Relaxed structures: I-42d CaGeN2(101) on R-3c Fe2O3(10-11)

2 cells of CaGeN2(101) on 2 of Fe2O3(10-11), with [010] along [1-10-1]; the film is strained by +3.8% and −5.0% in the plane and +0.4% along its normal. The learned potential PET-MAD placed the film on the substrate, for up to three pairs of terminations. DFT then relaxed up to 6 Å on each side of the interface, with the rest of the substrate held and the rest of the film rigid, and the same atoms of each slab alone.

The interface (20 Ca, 44 Fe, 20 Ge, 40 N and 66 O atoms), relaxed in r2SCAN+rVV10:
190
Lattice="2.4963 4.788 0 -7.4888 4.788 0 0 0 57.6" pbc="T T F"
O -3.565 3.452 6.789
O 1.428 3.452 6.789
Fe -0.068 2.819 7.542
Fe -2.564 7.607 7.542
O -1.291 1.431 7.646
O -3.787 6.219 7.646
Fe -2.813 4.597 7.983
Fe 2.179 4.597 7.983
O -5.97 4.341 8.274
O -0.977 4.341 8.274
O 0.792 2.045 9.093
O -1.704 6.832 9.093
Fe -5.03 5.965 9.19
Fe -0.037 5.965 9.19
O -3.598 4.576 9.747
O 1.395 4.576 9.747
Fe -4.989 3.211 10.328
Fe 0.003 3.211 10.328
O -1.754 2.472 10.519
O -4.25 7.26 10.519
O -5.772 4.963 10.981
O -0.779 4.963 10.981
Fe -2.502 4.228 11.342
Fe -4.998 9.016 11.342
O -3.975 2.842 11.857
O 1.017 2.842 11.857
Fe -4.992 6.256 12.219
Fe 0 6.256 12.219
O -0.767 0.705 12.578
O -3.263 5.493 12.578
O -1.729 3.248 13.05
O -4.225 8.036 13.05
Fe 0 2.485 13.409
Fe -2.496 7.273 13.409
O -5.955 5.893 13.845
O -0.962 5.893 13.845
Fe -2.496 4.512 14.28
Fe -4.992 9.3 14.28
O -4.225 3.749 14.639
O 0.767 3.749 14.639
O -0.767 1.504 15.112
O -3.263 6.293 15.112
Fe -4.992 5.53 15.471
Fe 0 5.53 15.471
O -1.534 4.149 15.906
O -4.03 8.937 15.906
Fe 0 2.769 16.342
Fe -2.496 7.557 16.342
O -5.76 6.794 16.701
O -0.767 6.794 16.701
O -4.225 4.549 17.173
O 0.767 4.549 17.173
Fe -2.496 3.786 17.532
Fe -4.992 8.574 17.532
O -0.962 2.406 17.968
O -3.458 7.194 17.968
Fe -4.992 5.814 18.404
Fe 0 5.814 18.404
O -6.722 5.051 18.762
O -1.729 5.051 18.762
O -3.263 2.806 19.235
O -5.76 7.594 19.235
Fe 0 2.043 19.594
Fe -2.496 6.831 19.594
O -4.03 5.451 20.029
O 0.962 5.451 20.029
Fe -2.496 4.071 20.465
Fe -4.992 8.859 20.465
O -0.767 3.308 20.824
O -3.263 8.096 20.824
O -6.722 5.851 21.296
O -1.729 5.851 21.296
Fe -4.992 5.088 21.655
Fe 0 5.088 21.655
O -3.458 3.708 22.091
O 1.534 3.708 22.091
Fe 0 2.327 22.527
Fe -2.496 7.115 22.527
O -1.729 1.564 22.886
O -4.225 6.352 22.886
O -5.76 4.107 23.358
O -0.767 4.107 23.358
Fe -2.491 3.317 23.701
Fe -4.977 8.108 23.716
O 0.975 1.954 24.146
O -1.528 6.722 24.139
Fe -5 5.323 24.638
Fe 0.042 5.364 24.563
O -3.273 4.55 24.952
O 1.767 4.583 25.022
O -1.685 2.3 25.427
O -4.216 7.082 25.383
Fe 0.057 1.579 25.746
Fe -2.482 6.287 25.777
O -0.901 4.944 26.142
O -5.979 5 26.353
Fe -2.573 3.542 26.614
Fe -4.978 8.318 26.657
O -4.123 2.669 26.944
O 0.692 2.788 27.052
O -3.054 5.277 27.507
Fe -0.145 4.52 27.753
O 1.673 5.032 27.98
Fe -4.906 5.293 27.996
O -4.314 7.361 28.088
O -1.486 3.186 28.262
Fe -2.495 7.042 28.667
Fe -0.367 1.827 28.848
N -4.803 3.947 29.254
O -0.884 5.713 29.281
O -6.117 6.108 29.409
Ca -2.615 4.186 29.913
Ca -4.708 8.677 29.862
N -3.441 6.358 30.716
N -0.934 1.501 30.757
Ge -5.216 5.948 31.011
Ge -0.235 5.952 30.967
N -3.393 2.65 31.779
N -5.89 7.457 31.814
Ge -0.229 2.732 32.017
N -0.703 4.537 32.048
Ge -2.725 7.517 32.005
N -5.686 4.55 32.116
Ca -2.878 4.476 33.09
Ca 2.091 4.512 33.059
N -0.767 2.038 33.65
N -3.222 6.801 33.652
Ca -5.465 6.196 34.1
Ca -0.5 6.192 34.088
N -3.672 3.475 35.054
N 1.32 3.475 35.054
Ge -0.443 2.976 35.246
Ge -2.939 7.764 35.246
N -6.201 4.582 35.816
N -1.209 4.582 35.816
Ge -3.004 4.626 36.33
Ge 1.989 4.626 36.33
N -0.881 1.675 36.541
N -3.377 6.463 36.541
Ca -5.657 6.301 37.361
Ca -0.664 6.301 37.361
N -3.498 3.848 37.959
N 1.495 3.848 37.959
Ca -0.729 3.17 38.447
Ca -3.226 7.958 38.447
N -6.456 5.254 39.381
N -1.463 5.254 39.381
Ge -3.226 4.755 39.574
Ge 1.766 4.755 39.574
N -1.496 1.574 40.144
N -3.992 6.362 40.144
Ge -5.787 6.406 40.657
Ge -0.795 6.406 40.657
N -3.664 3.454 40.868
N 1.328 3.454 40.868
Ca -0.952 3.293 41.688
Ca -3.448 8.081 41.688
N -6.281 5.628 42.286
N -1.289 5.628 42.286
Ca -3.513 4.95 42.775
Ca 1.48 4.95 42.775
N -1.75 2.246 43.709
N -4.247 7.034 43.709
Ge -6.01 6.535 43.902
Ge -1.017 6.535 43.902
N -4.279 3.354 44.471
N 0.713 3.354 44.471
Ge -1.082 3.397 44.985
Ge -3.578 8.185 44.985
N -6.448 5.234 45.196
N -1.455 5.234 45.196
Ca 1.268 5.086 45.936
Ca -3.744 5.146 46.014
N -4.09 7.471 46.605
N -1.458 2.62 46.652
Ca -1.274 6.824 47.067
Ca -6.235 6.775 47.214
N -4.511 4.073 47.976
N 0.506 4.056 48.131
Ge -3.762 8.356 48.238
Ge -1.292 3.611 48.271
N -2.03 5.24 48.612
N -6.988 5.224 48.828
Ge 1.233 5.456 48.961
Ge -3.741 5.191 49.268
N -4.192 7.043 49.437
N -1.916 2.256 49.458
Ca -1.737 7.201 50.375
Ca -5.836 6.157 50.771
N -4.267 4.605 50.9

The strained slab of I-42d CaGeN2(101) alone (20 Ca, 20 Ge and 40 N atoms), relaxed in r2SCAN+rVV10:
80
Lattice="2.4963 4.788 0 -7.4888 4.788 0 0 0 35.84" pbc="T T F"
N -5.444 4.861 7.126
Ca -3.342 4.205 7.371
Ca -4.838 8.659 7.624
N -0.866 1.165 8.604
Ge -5.228 5.691 8.728
N -3.4 6.099 8.661
Ge -0.11 5.816 8.989
N -3.429 2.583 9.287
N -5.892 7.292 9.426
Ge -0.203 2.537 9.757
Ge -2.754 7.347 9.826
N -0.687 4.368 9.888
N -5.612 4.384 10.078
Ca -2.931 4.349 10.748
Ca 2.121 4.329 10.834
N -0.727 1.887 11.432
N -3.108 6.604 11.492
Ca -5.393 6 11.913
Ca -0.462 6.012 12.01
N -3.605 3.311 12.864
N 1.388 3.311 12.864
Ge -0.375 2.812 13.057
Ge -2.872 7.6 13.057
N -6.133 4.419 13.626
N -1.141 4.419 13.626
Ge -2.936 4.463 14.14
Ge 2.056 4.463 14.14
N -0.813 1.511 14.351
N -3.31 6.299 14.351
Ca -5.59 6.138 15.171
Ca -0.597 6.138 15.171
N -3.43 3.685 15.769
N 1.562 3.685 15.769
Ca -0.662 3.007 16.258
Ca -3.158 7.795 16.258
N -6.388 5.091 17.191
N -1.395 5.091 17.191
Ge -3.159 4.592 17.384
Ge 1.834 4.592 17.384
N -1.428 1.411 17.954
N -3.924 6.199 17.954
Ge -5.72 6.243 18.467
Ge -0.727 6.243 18.467
N -3.597 3.291 18.678
N 1.396 3.291 18.678
Ca -0.884 3.13 19.498
Ca -3.38 7.918 19.498
N -6.213 5.464 20.096
N -1.221 5.464 20.096
Ca -3.445 4.787 20.585
Ca 1.547 4.787 20.585
N -1.683 2.083 21.519
N -4.179 6.87 21.519
Ge -5.942 6.372 21.712
Ge -0.95 6.372 21.712
N -4.212 3.19 22.281
N 0.781 3.19 22.281
Ge -1.014 3.234 22.795
Ge -3.511 8.022 22.795
N -6.38 5.071 23.006
N -1.388 5.071 23.006
Ca 1.336 4.923 23.746
Ca -3.676 4.982 23.824
N -4.022 7.308 24.416
N -1.39 2.457 24.462
Ca -1.206 6.66 24.877
Ca -6.167 6.612 25.024
N -4.443 3.91 25.786
N 0.573 3.893 25.941
Ge -3.694 8.192 26.048
Ge -1.224 3.448 26.081
N -1.962 5.077 26.422
N -6.921 5.061 26.639
Ge 1.3 5.293 26.771
Ge -3.673 5.028 27.078
N -4.125 6.88 27.247
N -1.848 2.093 27.268
Ca -1.669 7.038 28.185
Ca -5.768 5.994 28.581
N -4.199 4.441 28.71

The interface (20 Ca, 44 Fe, 20 Ge, 40 N and 66 O atoms), relaxed in r2SCAN+rVV10:
190
Lattice="2.4963 4.788 0 -7.4888 4.788 0 0 0 60.48" pbc="T T F"
O -3.565 3.452 7.454
O 1.428 3.452 7.454
Fe -0.068 2.819 8.208
Fe -2.564 7.607 8.208
O -1.291 1.431 8.311
O -3.787 6.219 8.311
Fe -2.813 4.597 8.649
Fe 2.179 4.597 8.649
O -5.97 4.341 8.94
O -0.977 4.341 8.94
O 0.792 2.045 9.759
O -1.704 6.832 9.759
Fe -5.03 5.965 9.856
Fe -0.037 5.965 9.856
O -3.598 4.576 10.413
O 1.395 4.576 10.413
Fe -4.989 3.211 10.994
Fe 0.003 3.211 10.994
O -1.754 2.472 11.185
O -4.25 7.26 11.185
O -5.772 4.963 11.647
O -0.779 4.963 11.647
Fe -2.502 4.228 12.008
Fe -4.998 9.016 12.008
O -3.975 2.842 12.523
O 1.017 2.842 12.523
Fe -4.992 6.256 12.885
Fe 0 6.256 12.885
O -0.767 0.705 13.244
O -3.263 5.493 13.244
O -1.729 3.248 13.716
O -4.225 8.036 13.716
Fe 0 2.485 14.075
Fe -2.496 7.273 14.075
O -5.955 5.893 14.511
O -0.962 5.893 14.511
Fe -2.496 4.512 14.946
Fe -4.992 9.3 14.946
O -4.225 3.749 15.305
O 0.767 3.749 15.305
O -0.767 1.504 15.778
O -3.263 6.293 15.778
Fe -4.992 5.53 16.137
Fe 0 5.53 16.137
O -1.534 4.149 16.572
O -4.03 8.937 16.572
Fe 0 2.769 17.008
Fe -2.496 7.557 17.008
O -5.76 6.794 17.367
O -0.767 6.794 17.367
O -4.225 4.549 17.839
O 0.767 4.549 17.839
Fe -2.496 3.786 18.198
Fe -4.992 8.574 18.198
O -0.962 2.406 18.634
O -3.458 7.194 18.634
Fe -4.992 5.814 19.069
Fe 0 5.814 19.069
O -6.722 5.051 19.428
O -1.729 5.051 19.428
O -3.263 2.806 19.901
O -5.76 7.594 19.901
Fe 0 2.043 20.26
Fe -2.496 6.831 20.26
O -4.03 5.451 20.695
O 0.962 5.451 20.695
Fe -2.496 4.071 21.131
Fe -4.992 8.859 21.131
O -0.767 3.308 21.49
O -3.263 8.096 21.49
O -6.722 5.851 21.962
O -1.729 5.851 21.962
Fe -4.992 5.088 22.321
Fe 0 5.088 22.321
O -3.458 3.708 22.757
O 1.534 3.708 22.757
Fe 0 2.327 23.193
Fe -2.496 7.115 23.193
O -1.729 1.564 23.551
O -4.225 6.352 23.551
O -5.76 4.107 24.024
O -0.767 4.107 24.024
Fe -2.485 3.322 24.353
Fe -4.997 8.134 24.403
O 0.959 1.954 24.799
O -1.499 6.749 24.78
Fe -0.028 5.341 25.303
Fe -5 5.378 25.251
O -3.245 4.655 25.603
O 1.702 4.591 25.651
O -1.735 2.35 26.129
O -4.242 7.113 26.104
Fe -0.021 1.538 26.383
Fe -2.466 6.443 26.378
O -6.014 4.969 26.849
O -1.032 5.026 26.965
Fe -2.573 3.695 27.203
O -4.243 2.924 27.442
Fe -5.003 8.354 27.416
O 0.847 2.75 27.579
O -0.861 0.638 28.306
Fe -5.115 4.509 28.45
O -3.234 4.962 28.578
Fe -0.186 5.103 28.735
O -3.86 7.892 28.939
Fe 0.221 1.947 29.176
O -0.62 3.513 29.666
O -5.877 5.696 29.679
Fe -2.839 6.467 29.702
O -0.921 6.494 29.673
Ca -2.477 3.507 30.984
N -3.35 5.812 31.344
Ca -5.485 5.042 31.784
N -3.78 2.596 32.695
Ge -2.981 6.73 32.904
N -6.219 6.952 32.886
Ge -0.463 2.004 33.253
N -1.303 3.524 33.551
N -3.763 8.308 33.56
Ge -3.115 3.645 34.039
Ge -5.537 8.325 33.987
N 1.5 5.355 34.183
N -3.347 5.482 34.272
Ca -0.794 5.401 34.797
Ca -5.67 5.329 35.019
N -3.514 2.876 35.671
N 1.476 2.861 35.663
Ca -3.251 7.027 36.122
Ca -0.786 2.251 36.197
N -6.436 4.34 37.054
N -1.444 4.34 37.054
Ge -3.207 3.841 37.246
Ge 1.786 3.841 37.246
N -3.973 5.448 37.816
N 1.02 5.448 37.816
Ge -5.768 5.492 38.329
Ge -0.775 5.492 38.329
N -3.645 2.54 38.541
N -6.141 7.328 38.541
Ca -0.932 2.379 39.361
Ca -3.429 7.167 39.361
N -6.262 4.713 39.959
N -1.269 4.713 39.959
Ca -3.493 4.036 40.447
Ca 1.499 4.036 40.447
N -1.731 1.332 41.381
N -4.227 6.12 41.381
Ge -5.99 5.621 41.574
Ge -0.998 5.621 41.574
N 0.733 2.439 42.143
N -1.763 7.227 42.143
Ge -1.062 2.483 42.657
Ge -3.559 7.271 42.657
N -6.428 4.32 42.868
N -1.436 4.32 42.868
Ca -3.716 4.158 43.688
Ca 1.277 4.158 43.688
N -1.556 1.705 44.286
N -4.053 6.493 44.286
Ca -6.277 5.815 44.775
Ca -1.284 5.815 44.775
N -4.514 3.111 45.709
N 0.478 3.111 45.709
Ge -1.285 2.612 45.901
Ge -3.781 7.4 45.901
N -2.05 4.219 46.471
N -4.547 9.007 46.471
Ge -3.846 4.263 46.984
Ge 1.147 4.263 46.984
N -1.723 1.311 47.196
N -4.219 6.099 47.196
Ca -6.517 5.992 47.888
Ca -1.507 6.014 47.978
N -4.292 3.512 48.621
N 0.729 3.502 48.641
Ca -1.562 2.911 49.094
Ca -3.948 7.603 49.317
N -7.259 4.952 50.021
N -2.26 5.09 49.954
Ge -3.938 4.407 50.21
Ge 0.937 4.5 50.252
N 0.209 6.102 50.721
N -4.741 6.014 50.855
Ge -6.497 6.299 50.895
N 0.38 3.1 51.408
Ge -1.55 6.113 51.399
N -4.231 3.215 51.598
Ca -1.74 3.089 52.383
N -2.022 5.288 52.939
Ca -4.172 5.162 53.018

The strained slab of I-42d CaGeN2(101) alone (20 Ca, 20 Ge and 40 N atoms), relaxed in r2SCAN+rVV10:
80
Lattice="2.4963 4.788 0 -7.4888 4.788 0 0 0 35.84" pbc="T T F"
Ca -2.155 4.011 7.11
N -3.313 5.857 7.055
Ca -5.293 4.982 7.592
N -3.75 2.794 8.337
Ge -2.929 6.775 8.563
N -6.177 6.966 8.598
Ge -0.411 1.998 9.021
N -1.236 3.541 9.347
N -3.712 8.333 9.34
Ge -5.489 8.335 9.739
Ge -3.079 3.678 9.815
N 1.518 5.365 9.944
N -3.248 5.528 10.026
Ca -0.754 5.383 10.673
Ca -5.601 5.335 10.802
N -3.488 2.886 11.419
N -5.983 7.655 11.409
Ca -3.226 7.047 11.867
Ca -0.733 2.247 11.973
N -6.407 4.344 12.815
N -1.414 4.344 12.815
Ge -3.178 3.845 13.007
Ge 1.815 3.845 13.007
N -3.943 5.452 13.577
N 1.049 5.452 13.577
Ge -5.739 5.495 14.091
Ge -0.746 5.495 14.091
N -3.616 2.544 14.302
N -6.112 7.332 14.302
Ca -0.903 2.382 15.122
Ca -3.399 7.17 15.122
N -6.232 4.717 15.72
N -1.24 4.717 15.72
Ca -3.464 4.039 16.208
Ca 1.528 4.039 16.208
N -1.702 1.335 17.142
N -4.198 6.123 17.142
Ge -5.961 5.624 17.335
Ge -0.968 5.624 17.335
N 0.762 2.443 17.904
N -1.734 7.231 17.904
Ge -1.033 2.487 18.418
Ge -3.529 7.275 18.418
N -6.399 4.323 18.629
N -1.407 4.323 18.629
Ca -3.686 4.162 19.449
Ca 1.306 4.162 19.449
N -1.527 1.709 20.047
N -4.023 6.497 20.047
Ca -6.247 5.819 20.536
Ca -1.255 5.819 20.536
N -4.485 3.115 21.47
N 0.508 3.115 21.47
Ge -1.256 2.616 21.663
Ge -3.752 7.404 21.663
N -2.021 4.223 22.232
N -4.518 9.011 22.232
Ge -3.817 4.266 22.746
Ge 1.176 4.266 22.746
N -1.694 1.315 22.957
N -4.19 6.103 22.957
Ca -6.487 5.996 23.649
Ca -1.477 6.018 23.739
N -4.263 3.515 24.383
N 0.758 3.505 24.402
Ca -1.533 2.915 24.855
Ca -3.919 7.606 25.078
N -2.231 5.093 25.715
N -7.23 4.955 25.782
Ge -3.909 4.41 25.971
Ge 0.966 4.504 26.014
N 0.238 6.106 26.483
N -4.712 6.017 26.616
Ge -6.468 6.303 26.656
N 0.409 3.104 27.169
Ge -1.52 6.116 27.161
N -4.201 3.219 27.359
Ca -1.711 3.093 28.144
N -1.993 5.292 28.7
Ca -4.143 5.166 28.779
